Relaxed surfaces of Ca2PtCu (P21/m)

Miller indices refer to the conventional cell with roughly a = 5.7 Å, b = 4.3 Å, c = 8.1 Å, beta = 110.7°. A slab's termination, or an adsorbate's site, needn't be the most stable one. Unless it was free, the lattice is the bulk crystal's, which may come from another functional.

A (100) slab (8 Ca, 4 Cu and 4 Pt atoms), relaxed in RPBE:
16
Lattice="4.3567 0 0 0 8.2731 0 0 0 23.6066" pbc="T T F"
Ca 1.089 2.994 7.599
Ca 1.089 7.345 7.587
Cu 3.268 5.155 8.295
Pt 3.268 1.036 8.468
Pt 1.089 5.165 9.713
Cu 1.089 1.032 9.869
Ca 3.268 7.163 10.573
Ca 3.268 3.168 10.65
Ca 1.089 1.11 13.034
Ca 1.089 5.105 12.956
Cu 3.268 7.241 13.737
Pt 3.268 3.108 13.894
Pt 1.089 7.237 15.139
Cu 1.089 3.118 15.312
Ca 3.268 0.928 16.02
Ca 3.268 5.279 16.007

A (100) slab with CO added as an adsorbate (1 C, 16 Ca, 8 Cu, 1 O and 8 Pt atoms), relaxed in RPBE with the first 16 atoms held:
34
Lattice="-8.7135 0 0 -4.3567 -8.2731 0 0 0 23.6066" pbc="T T F"
Ca -7.624 -5.279 6.349
Ca -3.268 -5.279 6.349
Ca -7.624 -0.928 6.337
Ca -3.268 -0.928 6.337
Cu -9.803 -3.118 7.045
Cu -5.446 -3.118 7.045
Pt -9.803 -7.237 7.218
Pt -5.446 -7.237 7.218
Pt -7.624 -3.108 8.463
Pt -3.268 -3.108 8.463
Cu -11.981 -7.241 8.619
Cu -7.624 -7.241 8.619
Ca -5.446 -1.11 9.323
Ca -1.089 -1.11 9.323
Ca -9.803 -5.105 9.4
Ca -5.446 -5.105 9.4
Ca -7.624 -3.151 11.698
Ca -3.268 -3.16 11.694
Ca -11.981 -7.153 11.772
Ca -7.624 -7.181 11.822
Pt -9.806 -5.145 12.649
Pt -5.443 -5.145 12.649
Cu -5.369 -1.02 12.581
Cu -1.166 -1.02 12.581
Pt -7.624 -1.023 13.876
Cu -7.624 -5.165 14.051
Cu -3.268 -5.13 14.05
Pt -3.268 -1.034 14.206
Ca -9.877 -7.282 14.799
Ca -5.372 -7.282 14.799
Ca -9.721 -3.037 14.798
Ca -5.528 -3.037 14.798
C -3.268 -1.211 16.104
O -3.268 -0.901 17.258

A (100) slab with CO added as an adsorbate (1 C, 16 Ca, 8 Cu, 1 O and 8 Pt atoms), relaxed in RPBE with the first 16 atoms held:
34
Lattice="-8.7135 0 0 -4.3567 -8.2731 0 0 0 23.6066" pbc="T T F"
Ca -7.624 -5.279 6.349
Ca -3.268 -5.279 6.349
Ca -7.624 -0.928 6.337
Ca -3.268 -0.928 6.337
Cu -9.803 -3.118 7.045
Cu -5.446 -3.118 7.045
Pt -9.803 -7.237 7.218
Pt -5.446 -7.237 7.218
Pt -7.624 -3.108 8.463
Pt -3.268 -3.108 8.463
Cu -11.981 -7.241 8.619
Cu -7.624 -7.241 8.619
Ca -5.446 -1.11 9.323
Ca -1.089 -1.11 9.323
Ca -9.803 -5.105 9.4
Ca -5.446 -5.105 9.4
Ca -7.632 -3.172 11.711
Ca -3.257 -3.147 11.742
Ca -11.973 -7.171 11.794
Ca -7.618 -7.154 11.775
Cu -5.408 -1.038 12.527
Cu -1.101 -1.047 12.548
Pt -5.442 -5.172 12.65
Pt -9.793 -5.176 12.667
Pt -7.61 -1.035 13.897
Pt -3.27 -1.048 14.04
Cu -7.618 -5.157 14.062
Cu -3.262 -5.165 14.059
Ca -9.824 -7.324 14.819
Ca -5.486 -3.032 14.773
Ca -5.405 -7.294 14.85
Ca -9.753 -3.04 14.896
C -2.668 -0.953 15.926
O -2.301 -1.852 16.689

A (100) slab with CO added as an adsorbate (1 C, 16 Ca, 8 Cu, 1 O and 8 Pt atoms), relaxed in RPBE with the first 16 atoms held:
34
Lattice="-8.7135 0 0 -4.3567 -8.2731 0 0 0 23.6066" pbc="T T F"
Ca -7.624 -5.279 6.349
Ca -3.268 -5.279 6.349
Ca -7.624 -0.928 6.337
Ca -3.268 -0.928 6.337
Cu -9.803 -3.118 7.045
Cu -5.446 -3.118 7.045
Pt -9.803 -7.237 7.218
Pt -5.446 -7.237 7.218
Pt -7.624 -3.108 8.463
Pt -3.268 -3.108 8.463
Cu -11.981 -7.241 8.619
Cu -7.624 -7.241 8.619
Ca -5.446 -1.11 9.323
Ca -1.089 -1.11 9.323
Ca -9.803 -5.105 9.4
Ca -5.446 -5.105 9.4
Ca -7.616 -3.154 11.714
Ca -3.263 -3.171 11.688
Ca -7.61 -7.178 11.824
Ca -11.991 -7.15 11.79
Cu -5.409 -1.018 12.529
Cu -1.102 -1.018 12.551
Pt -9.799 -5.143 12.652
Pt -5.436 -5.14 12.667
Pt -7.61 -1.028 13.896
Pt -3.27 -1.012 14.048
Cu -7.617 -5.137 14.057
Cu -3.261 -5.142 14.061
Ca -9.849 -7.291 14.788
Ca -9.752 -3.032 14.829
Ca -5.47 -3.003 14.806
Ca -5.391 -7.288 14.912
C -2.684 -1.089 15.93
O -2.281 -0.216 16.703
